Relaxed structures from a DFT study of these cases:
- Si on Ga's site near the interface of amorphous HfO2 on amorphous InGa3Zn2O8
- Si on Ga's site with added H near the interface of amorphous HfO2 on amorphous InGa3Zn2O8

They can include metastable forms and reference structures, such as a clean host or a free molecule. Learned potentials proposed many of the starting structures, and made any amorphous part.

A periodic cell (Ga29HHf40In10O160SiZn20, charge +2), relaxed in r2SCAN:
261
Lattice="11 0 0 0 11 0 0 0 25.96" pbc="T T T"
O 6.339 8.334 0.003
Ga 0.901 4.811 0.181
O 0.658 1.274 0.329
Ga 1.857 9.292 0.515
O 4.319 10.923 0.649
O 4.572 5.683 0.702
O 0.591 7.983 0.818
Zn 4.81 1.828 0.936
O 3.494 8.389 0.889
O 10.311 5.782 0.952
In 9.784 2.371 1.059
O 7.729 9.9 1.334
Zn 7.316 0.79 1.701
O 1.875 5.444 1.677
O 7.228 5.796 1.702
Zn 7.125 7.898 1.771
In 9.825 9.755 1.813
O 1.079 10.299 1.903
Zn 5.753 4.506 2.029
Ga 1.445 1.219 2.077
O 3.198 1.956 2.134
O 6.252 2.546 2.11
Ga 4.54 9.689 2.063
Ga 0.558 6.715 2.275
O 9.079 7.717 2.318
O 0.642 2.955 2.355
In 3.513 6.692 2.415
O 9.375 0.801 2.46
O 8.971 3.663 2.53
Ga 8.958 5.55 2.496
Zn 2.671 3.767 2.655
O 5.266 7.989 2.847
O 5.81 10.975 2.966
O 1.765 7.78 3.176
O 4.294 4.825 3.34
Zn 7.604 2.817 3.542
O 3.39 10.073 3.459
Zn 4.092 0.93 3.623
O 10.648 5.722 3.56
Ga 1.55 9.592 3.702
Ga 0.221 3.989 3.862
O 1.222 0.653 4.027
O 10.361 9.551 3.973
O 8.238 5.984 4.273
Ga 6.784 10.534 4.43
In 10.129 0.717 4.465
O 1.967 4.146 4.548
In 9.107 7.883 4.475
Ga 5.479 7.762 4.688
O 7.131 8.773 4.699
O 3.51 6.79 4.893
O 8.07 0.823 4.958
O 10.321 2.85 5.005
O 6.681 3.452 5.045
Ga 3.533 4.936 5.117
O 3.758 1.789 5.25
Ga 7.262 5.094 5.49
O 1.686 9.286 5.606
O 5.928 6.316 5.704
O 5.907 0.095 5.972
In 1.98 1.028 5.967
Zn 5.176 2.714 6.05
Ga 2.769 7.926 6.106
O 4.591 8.582 6.35
O 10.825 0.21 6.5
O 9.775 7.812 6.484
Ga 7.457 0.92 6.741
Ga 10.675 3.249 6.75
Zn 0.065 9.23 6.684
O 4.206 4.341 6.772
O 10.823 5.054 7.004
Ga 4.768 10.264 7.104
O 8.06 5.068 7.19
O 1.248 2.47 7.291
Ga 9.399 6.304 7.43
Zn 5.675 7.168 7.369
O 6.425 2.234 7.536
O 3.101 10.936 7.46
O 9.332 2.279 7.653
O 2.063 7.358 7.72
O 8.335 10.677 7.843
Ga 10.001 0.545 8.162
Zn 0.993 5.721 8.294
O 7.236 7.603 8.362
In 7.878 3.496 8.6
Ga 4.578 4.502 8.603
O 0.468 9.941 8.696
O 5.746 10.354 8.657
O 4.559 6.422 8.83
Ga 7.417 9.361 8.909
Zn 2.065 2.631 8.957
Ga 2.279 10.348 8.991
Zn 5.58 1.384 9.158
O 10.046 6.311 9.183
O 3.993 2.869 9.26
Ga 2.956 7.281 9.397
O 6.245 4.552 9.564
O 3.417 9.062 9.732
O 2.119 5.665 9.84
O 7.311 1.966 9.996
O 9.948 0.655 10.056
O 2.196 0.823 10.058
In 6.363 6.639 10.178
O 8.916 9.121 10.174
Ga 10.693 9.437 10.318
O 0.903 3.167 10.435
O 8.891 4.199 10.509
Si 9.469 5.756 10.607
H 0.612 7.089 10.624
O 6.422 8.843 10.62
O 0.968 7.99 10.678
Ga 4.838 9.851 10.812
O 5.043 0.69 10.909
Zn 0.601 1.248 11.033
Ga 8.366 0.914 11.064
O 8.255 6.675 11.147
In 3.553 1.992 11.383
Zn 6.867 3.4 11.351
Ga 1.549 4.632 11.38
O 10.776 5.618 11.59
O 4.956 6.759 11.734
O 3.291 4.027 11.782
Ga 7.965 8.737 11.772
O 0.21 9.906 12.049
O 7.978 10.608 12.288
In 9.803 3.321 12.36
O 8.011 2.141 12.503
Ga 4.482 5.196 12.485
O 4.374 9.486 12.529
O 10.688 1.473 12.688
Ga 0.987 8.3 12.718
O 5.98 4.163 12.789
O 1.943 6.624 12.944
O 2.566 1.124 12.975
O 0.894 3.876 13.143
Zn 5.532 8.076 13.211
O 7.444 8.087 13.367
Zn 10.076 10.684 13.377
O 10.409 7.618 13.514
O 9.306 4.695 13.769
Zn 3.325 10.417 13.774
Hf 0.129 5.746 13.895
Hf 7.184 0.857 14.115
Hf 1.227 2.031 14.179
O 4.232 5.399 14.349
O 1.962 8.866 14.261
O 5.427 2.018 14.416
Zn 8.744 7.408 14.619
Hf 3.069 7.095 14.779
O 8.761 10.723 14.798
Hf 5.639 4.031 14.901
O 4.831 8.086 15.012
O 0.467 0.227 15.11
O 10.508 2.596 15.203
O 1.587 5.763 15.348
O 5.982 10.709 15.325
O 8.011 2.186 15.377
O 2.486 2.591 15.6
O 7.146 5.046 15.659
O 10.067 5.956 15.717
O 3.172 10.823 15.658
Hf 9.124 4.082 15.784
Hf 9.688 0.974 16.086
Hf 4.571 1.205 16.148
O 7.838 7.791 16.285
Hf 1.385 9.703 16.262
Hf 6.104 8.959 16.496
O 4.97 3.397 16.66
O 2.571 7.784 16.655
O 10.936 8.174 16.688
O 0.103 4.064 17.096
Hf 0.72 6.307 17.112
Hf 1.936 3.165 17.423
O 10.305 10.478 17.419
O 5.404 7.256 17.526
O 5.944 1.178 17.624
O 8.54 4.443 17.652
Hf 6.992 5.889 17.666
Hf 9.173 8.594 17.761
O 7.571 9.86 17.807
O 9.405 1.892 17.877
O 3.467 1.855 17.99
O 2.165 10.084 17.995
O 2.293 5.045 18.055
O 4.987 9.717 18.059
O 0.962 1.773 18.549
Hf 3.638 8.147 18.463
Hf 5.326 2.868 18.733
O 8.279 6.984 18.733
Hf 10.064 3.684 18.877
O 10.759 5.816 18.894
O 6.019 4.791 18.973
O 1.629 7.588 19.043
Hf 10.135 0.476 19.218
Hf 6.457 10.985 19.26
Hf 2.716 0.493 19.396
O 10.16 8.564 19.536
O 6.963 2.136 19.767
O 3.836 6.566 19.761
O 4.687 0.953 20.034
Hf 1.773 5.714 19.973
O 8.426 10.834 20.128
O 0.786 3.914 20.232
O 8.841 4.567 20.207
O 3.256 9.482 20.154
O 0.784 10.876 20.262
O 9.856 2.139 20.45
O 4.306 3.481 20.402
Hf 9.485 6.512 20.455
Hf 0.968 8.844 20.582
O 6.198 9.761 20.962
O 2.416 1.693 21.121
Hf 4.719 5.352 21.194
Hf 7.698 3.23 21.282
O 0.41 6.824 21.294
O 8.104 7.701 21.326
Hf 0.581 2.311 21.51
O 6.661 4.912 21.812
O 2.659 5.571 21.778
Hf 8.159 9.643 21.822
Hf 4.411 9.047 21.874
Hf 4.281 2.021 21.981
O 5.338 7.181 22.048
O 10.324 9.465 21.97
O 2.315 8.433 22.179
O 9.147 5.665 22.433
O 6.292 2.139 22.491
O 4.254 10.968 22.515
O 4.288 3.978 22.882
Hf 7.271 6.655 22.919
O 8.752 2.795 22.956
O 0.503 3.486 23.098
Hf 1.657 6.764 23.112
O 0.476 0.927 23.197
O 7.279 8.673 23.507
O 8.716 10.759 23.514
Hf 10.717 10.152 23.778
Hf 9.672 4.384 23.893
O 3.212 1.715 24.024
O 0.347 8.187 23.991
O 4.332 8.914 24.01
Hf 7.163 2.153 24.397
O 5.846 5.916 24.432
O 3.141 6.336 24.408
O 0.341 5.77 24.52
Hf 3.954 10.853 24.545
Hf 1.302 2.171 24.632
O 6.105 0.279 24.681
O 8.536 6.482 24.706
Hf 4.179 4.438 24.784
O 1.953 10.248 24.925
O 8.065 3.874 25.084
Hf 7.533 9.928 25.159
Hf 4.689 7.422 25.318
O 5.465 2.962 25.383
Hf 10.213 7.327 25.41
O 10.713 3.461 25.509
O 2.364 3.8 25.465
O 9.64 9.383 25.531
Zn 7.228 5.442 25.796
O 8.249 1.216 25.887

A periodic cell (Ga29HHf40In10O160SiZn20, charge +2), relaxed in r2SCAN:
261
Lattice="11 0 0 0 11 0 0 0 25.96" pbc="T T T"
O 6.316 8.402 -0.001
Ga 0.881 4.895 0.197
O 0.632 1.411 0.449
Ga 1.832 9.383 0.545
O 4.542 5.757 0.723
O 4.349 10.963 0.651
O 0.551 8.083 0.836
Zn 4.814 1.865 0.948
O 3.457 8.462 0.899
O 10.297 5.857 0.972
In 9.704 2.437 1.058
O 7.739 9.94 1.345
Zn 7.311 0.827 1.738
O 1.853 5.578 1.68
O 7.24 5.86 1.712
Zn 7.148 7.958 1.762
In 9.826 9.803 1.849
O 1.056 10.385 1.936
Zn 5.764 4.557 1.976
O 6.249 2.6 2.112
Ga 4.569 9.767 2.082
Ga 1.442 1.325 2.162
O 3.224 1.989 2.151
Ga 0.495 6.814 2.298
In 3.485 6.807 2.395
O 9.105 7.778 2.378
O 9.383 0.856 2.461
O 0.805 3.136 2.521
Zn 2.706 3.859 2.475
Ga 8.946 5.555 2.544
O 8.903 3.677 2.554
O 5.332 8.086 2.781
O 5.83 0.044 3.016
O 1.686 7.878 3.221
O 4.264 4.794 3.267
O 3.399 10.145 3.466
Zn 7.516 2.866 3.61
O 10.623 5.784 3.594
Zn 4.105 1.004 3.689
Ga 1.542 9.705 3.711
Ga 0.364 4.144 4.03
O 1.222 0.736 4.061
O 10.322 9.639 4.058
O 8.189 6.014 4.312
In 10.118 0.808 4.472
In 9.115 7.901 4.523
Ga 6.794 10.587 4.49
O 3.651 6.948 4.62
Ga 5.524 7.798 4.63
O 7.143 8.812 4.743
O 1.979 4.596 4.913
O 8.065 0.914 4.975
O 10.37 2.913 5.006
O 6.578 3.486 5.133
Ga 3.83 5.097 5.06
O 3.693 1.946 5.261
Ga 7.27 5.101 5.565
O 5.799 6.227 5.633
O 1.697 9.39 5.602
Ga 2.801 7.995 5.875
O 5.915 0.183 6.003
In 1.943 1.167 6.034
Zn 5.043 2.809 6.25
O 4.602 8.63 6.254
O 10.829 0.36 6.532
O 9.808 7.817 6.516
Zn 0.021 9.328 6.577
Ga 7.498 1.035 6.783
Ga 10.478 3.24 6.798
Zn 1.765 5.076 6.849
O 3.948 4.484 6.873
O 10.83 5.022 6.919
Ga 4.764 10.282 7.072
O 8.103 5.045 7.228
O 1.199 2.695 7.314
O 2.197 7.009 7.288
Zn 5.609 7.172 7.311
O 3.115 0.016 7.425
Ga 9.536 6.249 7.444
O 6.348 2.243 7.615
O 9.152 2.258 7.66
O 8.328 10.708 7.865
Ga 9.998 0.541 8.25
O 7.214 7.576 8.264
O 0.445 9.966 8.576
O 5.72 10.252 8.633
In 7.7 3.535 8.715
O 4.565 6.583 8.81
Ga 7.438 9.309 8.842
Ga 4.231 4.621 8.871
Ga 2.266 10.391 8.924
Zn 1.774 2.693 9.108
Ga 2.751 7.181 9.092
Zn 5.604 1.301 9.186
O 3.835 2.806 9.187
O 9.928 6.161 9.229
O 6.054 4.548 9.64
O 2.5 5.357 9.614
H 0.376 6.803 9.59
O 3.293 8.998 9.581
O 0.965 7.542 9.895
O 2.061 0.836 10.008
O 9.001 9.008 10.021
Ga 10.799 9.007 10.025
O 10.039 0.848 10.104
O 7.28 1.907 10.122
In 6.352 6.633 10.09
O 8.773 4.119 10.606
O 6.503 8.835 10.588
O 0.884 3.26 10.713
Si 9.408 5.658 10.666
Ga 4.803 9.71 10.659
O 4.955 0.547 10.831
Ga 8.44 0.82 11.066
In 3.558 1.997 11.18
O 8.228 6.635 11.186
Zn 0.717 0.614 11.331
Ga 1.754 4.841 11.34
Zn 7.079 3.315 11.629
O 10.721 5.505 11.62
Ga 8.079 8.61 11.697
O 0.477 9.604 11.664
O 3.385 3.984 11.803
O 5.189 6.583 11.814
In 10.22 3.106 12.131
O 8.441 10.409 12.247
O 4.336 9.264 12.375
Ga 4.709 5.01 12.496
O 8.207 1.943 12.591
O 1.914 6.47 12.655
Ga 1.051 8.164 12.668
O 2.774 1.054 12.84
O 10.982 1.311 12.961
O 5.943 3.775 13.043
Zn 5.608 7.997 13.159
O 1.078 3.847 13.295
O 7.503 8.113 13.347
O 10.44 7.597 13.4
Zn 10.049 10.525 13.438
Zn 3.402 10.313 13.601
O 9.495 4.288 13.722
Hf 0.042 5.628 13.795
Hf 1.74 2.164 14.13
O 2.065 8.7 14.136
Hf 7.318 0.993 14.287
O 4.164 5.352 14.267
Zn 8.853 7.595 14.6
Hf 3.085 6.995 14.711
O 5.636 1.958 15.029
O 4.852 7.944 14.961
O 0.135 10.486 15.045
O 8.645 10.754 14.98
Hf 5.237 3.915 15.204
O 1.491 5.795 15.232
O 5.986 10.527 15.188
O 8.485 2.234 15.384
O 3.076 2.993 15.433
O 2.932 10.94 15.379
O 9.916 6.001 15.548
O 6.968 4.993 15.591
Hf 8.823 4.242 15.721
O 0.646 1.931 15.796
Hf 9.917 0.859 16.142
O 7.916 7.874 16.227
Hf 1.414 9.482 16.163
Hf 4.611 0.62 16.332
Hf 6.124 8.813 16.375
O 2.591 7.698 16.594
O 10.88 8.104 16.776
O 10.89 4.077 16.925
Hf 0.561 6.188 17.014
Hf 1.82 3.03 17.175
O 5.201 4.066 17.185
O 4.68 9.838 17.481
O 5.405 7.278 17.603
O 10.027 10.423 17.579
O 5.995 1.224 17.713
O 8.364 4.361 17.677
O 3.46 1.832 17.84
Hf 6.733 5.664 17.842
Hf 9.036 8.546 17.835
O 9.503 1.874 17.904
O 2.066 10.158 17.885
O 2.087 4.902 17.954
O 7.32 9.691 17.993
Hf 3.588 8.143 18.414
O 1.013 1.834 18.636
O 8.144 6.878 18.73
Hf 5.248 2.856 18.849
Hf 10.021 3.692 18.841
O 10.693 5.797 18.853
O 1.623 7.601 19.036
Hf 2.654 0.524 19.345
Hf 10.136 0.515 19.289
Hf 6.528 0.081 19.357
O 6.054 4.795 19.479
O 3.789 6.476 19.637
O 10.069 8.439 19.599
O 6.942 2.155 19.852
Hf 1.755 5.692 19.901
O 4.637 0.987 20.004
O 3.407 9.489 20.019
O 8.812 4.546 20.203
O 0.8 10.79 20.21
O 8.432 10.864 20.176
O 0.698 3.976 20.297
O 4.135 3.474 20.433
Hf 9.421 6.497 20.439
O 9.851 2.159 20.498
Hf 0.871 8.786 20.562
O 6.19 9.825 20.992
O 2.346 1.648 21.152
Hf 4.718 5.364 21.168
Hf 7.644 3.317 21.334
O 0.373 6.792 21.285
O 8.063 7.707 21.35
Hf 0.562 2.403 21.545
O 2.642 5.617 21.726
Hf 4.388 9.084 21.845
Hf 8.137 9.646 21.855
Hf 4.199 2.052 22.015
O 6.613 4.93 22.003
O 5.296 7.218 22.004
O 10.29 9.486 21.974
O 2.302 8.457 22.089
O 9.106 5.666 22.438
O 6.222 2.18 22.519
O 4.207 10.998 22.516
O 4.226 4.011 22.897
Hf 7.244 6.685 22.945
O 8.705 2.843 22.992
Hf 1.654 6.788 23.069
O 0.494 3.538 23.169
O 0.424 0.992 23.258
O 7.242 8.717 23.524
O 8.695 10.792 23.517
Hf 10.693 10.197 23.774
Hf 9.649 4.429 23.921
O 3.183 1.761 24.044
O 0.38 8.244 23.986
O 4.273 8.951 24.006
Hf 7.116 2.208 24.408
O 3.126 6.375 24.394
O 0.337 5.825 24.521
O 5.821 5.979 24.471
Hf 3.942 10.892 24.547
O 6.081 0.326 24.668
Hf 1.279 2.209 24.692
O 8.542 6.528 24.709
Hf 4.15 4.5 24.783
O 1.919 10.365 24.971
O 8.062 3.907 25.143
Hf 7.52 9.986 25.169
Hf 4.664 7.486 25.331
O 5.44 3.028 25.403
Hf 10.225 7.388 25.398
O 2.353 3.849 25.535
O 9.626 9.429 25.517
O 10.694 3.532 25.559
Zn 7.233 5.503 25.804
O 8.206 1.245 25.893

A periodic cell (Ga29HHf40In10O160SiZn20), relaxed in r2SCAN:
261
Lattice="11 0 0 0 11 0 0 0 25.96" pbc="T T T"
Ga 0.892 4.823 0.19
O 0.641 1.285 0.322
Ga 1.853 9.31 0.521
O 4.3 10.941 0.628
O 4.549 5.709 0.691
O 0.619 7.968 0.775
O 10.305 5.795 0.933
O 3.486 8.415 0.881
Zn 4.804 1.841 0.964
In 9.754 2.401 1.056
O 7.728 9.919 1.329
Zn 7.315 0.812 1.714
O 1.869 5.466 1.672
O 7.212 5.831 1.702
Zn 7.125 7.93 1.78
In 9.818 9.776 1.824
O 1.059 10.315 1.889
Ga 1.421 1.247 2.081
O 3.18 1.97 2.12
O 6.269 2.561 2.101
Zn 5.777 4.511 2.067
Ga 4.538 9.716 2.056
O 0.62 2.993 2.332
Ga 0.546 6.74 2.264
O 9.091 7.735 2.31
O 9.371 0.828 2.441
In 3.504 6.713 2.437
O 8.933 3.688 2.511
Ga 8.94 5.571 2.507
Zn 2.664 3.781 2.645
O 5.271 8.021 2.813
O 5.79 0 2.95
O 1.744 7.819 3.148
O 4.289 4.819 3.313
O 3.373 10.092 3.438
O 10.639 5.749 3.545
Zn 4.053 0.939 3.644
Zn 7.632 2.781 3.584
Ga 1.529 9.632 3.704
Ga 0.213 4.018 3.857
O 1.228 0.71 4.009
O 10.36 9.585 3.961
O 8.226 6.003 4.267
Ga 6.788 10.59 4.42
In 10.138 0.749 4.463
O 1.957 4.16 4.532
In 9.12 7.896 4.494
Ga 5.502 7.818 4.658
O 7.149 8.825 4.654
O 3.504 6.796 4.815
O 8.068 0.908 4.904
O 10.275 2.902 4.986
O 6.674 3.466 5.049
Ga 3.537 4.944 5.096
O 3.735 1.864 5.231
Ga 7.246 5.112 5.494
O 1.658 9.29 5.577
O 5.934 6.369 5.666
O 5.934 0.167 5.958
In 1.937 1.21 5.999
Ga 2.76 7.937 6.025
Zn 5.169 2.734 6.074
O 4.587 8.609 6.285
O 10.845 0.293 6.484
O 9.727 7.893 6.513
Ga 7.531 1.015 6.729
Ga 10.523 3.361 6.742
O 4.23 4.394 6.733
Zn 0.052 9.288 6.671
O 10.623 5.162 6.996
Ga 4.748 10.306 7.025
O 7.943 5.102 7.232
O 1.112 2.622 7.331
Zn 5.713 7.205 7.344
O 3.09 -0.001 7.41
Ga 9.168 6.473 7.547
O 6.384 2.232 7.572
O 9.22 2.288 7.627
O 2.042 7.343 7.623
O 8.366 10.73 7.855
Ga 10.04 0.606 8.189
Zn 0.905 5.764 8.201
O 7.386 7.566 8.287
In 7.787 3.532 8.648
Ga 4.502 4.516 8.586
O 5.755 10.238 8.572
O 0.428 10.001 8.657
O 4.582 6.475 8.794
Ga 7.453 9.353 8.845
Ga 2.255 10.427 8.937
Zn 5.715 1.23 9.114
Zn 1.755 2.753 9.082
O 3.745 2.953 9.165
O 10.001 6.356 9.241
Ga 2.952 7.303 9.262
O 6.132 4.517 9.635
O 3.33 9.081 9.7
O 2.046 5.748 9.781
O 2.103 0.896 10.022
O 7.308 1.967 10.066
In 6.368 6.594 10.146
O 10.022 0.699 10.159
O 8.863 9.231 10.218
Ga 10.645 9.547 10.29
H 0.48 7.169 10.383
O 8.813 4.233 10.536
O 6.391 8.767 10.542
O 0.816 8.041 10.634
O 0.817 3.269 10.722
Si 9.418 5.78 10.653
Ga 4.812 9.779 10.734
O 4.992 0.61 10.772
Ga 8.368 0.859 11.068
In 3.63 2.076 11.14
O 8.22 6.718 11.184
Zn 0.776 0.961 11.377
Zn 7.02 3.372 11.523
Ga 1.664 4.872 11.452
O 3.347 4.067 11.732
O 10.699 5.612 11.65
O 5.111 6.637 11.815
Ga 7.871 8.787 11.77
O 0.312 9.989 12.012
In 10.114 3.223 12.14
O 7.742 10.647 12.3
O 8.275 2.099 12.522
Ga 4.664 5.047 12.491
O 4.379 9.38 12.456
Ga 1.019 8.248 12.586
O 1.912 6.523 12.773
O 2.79 1.177 12.852
O 5.908 3.801 12.983
O 0.005 1.517 13.066
O 1.095 4.004 13.25
Zn 5.552 8.012 13.2
O 7.457 8.128 13.387
O 10.461 7.687 13.475
Zn 10.313 10.64 13.525
Zn 3.332 10.395 13.609
O 9.499 4.398 13.751
Hf 0.031 5.741 13.853
Hf 7.377 0.887 14.138
Hf 1.749 2.336 14.097
O 2.063 8.745 14.114
O 4.178 5.356 14.281
Zn 8.878 7.702 14.603
Hf 3.052 6.989 14.677
O 8.822 10.747 14.808
O 5.684 1.922 14.933
O 4.826 7.944 14.991
Hf 5.269 3.883 15.165
O 6.13 10.507 15.236
O 0.272 10.606 15.198
O 8.526 2.211 15.318
O 1.5 5.784 15.278
O 3.13 3.041 15.441
O 3.035 10.901 15.443
O 6.991 4.975 15.572
O 9.935 6.02 15.628
Hf 8.842 4.23 15.717
O 0.681 2.045 15.768
Hf 9.962 0.919 16.127
O 7.935 7.888 16.223
Hf 1.507 9.475 16.177
Hf 4.717 0.623 16.306
Hf 6.122 8.776 16.395
O 2.611 7.663 16.602
O 10.916 8.141 16.794
O 10.933 4.093 16.969
Hf 0.597 6.22 17.055
Hf 1.866 3.039 17.185
O 5.261 4.007 17.161
O 4.709 9.823 17.495
O 5.415 7.237 17.619
O 9.924 10.447 17.565
O 6.054 1.202 17.719
O 8.375 4.34 17.674
O 3.51 1.816 17.83
Hf 6.75 5.631 17.84
Hf 9.052 8.536 17.84
O 9.544 1.895 17.893
O 2.099 10.099 17.929
O 2.133 4.901 17.976
O 7.31 9.633 18.037
Hf 3.605 8.119 18.424
O 1.058 1.784 18.603
O 8.162 6.852 18.721
Hf 5.278 2.828 18.847
Hf 10.04 3.695 18.84
O 10.711 5.793 18.873
O 1.633 7.572 19.032
Hf 2.692 0.504 19.333
Hf 10.15 0.499 19.27
Hf 6.551 0.046 19.371
O 6.056 4.777 19.471
O 10.087 8.433 19.6
O 3.801 6.464 19.665
O 6.971 2.133 19.851
Hf 1.772 5.67 19.916
O 4.67 0.954 19.995
O 3.43 9.459 20.03
O 8.819 4.532 20.2
O 0.811 10.779 20.202
O 8.458 10.849 20.186
O 0.729 3.936 20.265
O 4.163 3.44 20.433
Hf 9.434 6.479 20.442
O 9.864 2.142 20.479
Hf 0.892 8.773 20.568
O 6.22 9.798 21.011
O 2.379 1.62 21.127
Hf 4.732 5.326 21.181
Hf 7.67 3.285 21.335
O 0.39 6.77 21.28
O 8.08 7.685 21.346
Hf 0.582 2.355 21.516
O 2.652 5.572 21.736
Hf 4.412 9.044 21.849
Hf 8.175 9.62 21.864
Hf 4.221 2.019 22.022
O 6.632 4.893 21.996
O 5.325 7.182 21.996
O 10.325 9.461 21.974
O 2.315 8.423 22.09
O 9.121 5.639 22.424
O 6.243 2.136 22.505
O 4.225 10.96 22.5
O 4.252 3.978 22.899
Hf 7.263 6.651 22.947
O 8.718 2.805 22.989
O 0.488 3.506 23.115
Hf 1.658 6.749 23.076
O 0.457 0.943 23.201
O 7.285 8.678 23.529
O 8.733 10.753 23.523
Hf 10.738 10.157 23.789
Hf 9.648 4.401 23.921
O 3.189 1.705 24.01
O 0.358 8.185 23.96
O 4.311 8.908 23.991
Hf 7.121 2.167 24.409
O 5.838 5.948 24.45
O 3.139 6.352 24.38
O 0.343 5.774 24.502
Hf 3.94 10.842 24.536
Hf 1.283 2.183 24.637
O 6.086 0.276 24.658
O 8.549 6.453 24.701
Hf 4.165 4.468 24.8
O 1.927 10.248 24.909
O 8.056 3.868 25.129
Hf 7.536 9.959 25.172
Hf 4.677 7.442 25.34
O 5.438 2.973 25.382
Hf 10.226 7.336 25.398
O 10.705 3.472 25.51
O 2.354 3.81 25.462
O 9.652 9.384 25.525
Zn 7.214 5.448 25.809
O 8.224 1.2 25.862
O 6.327 8.367 25.957
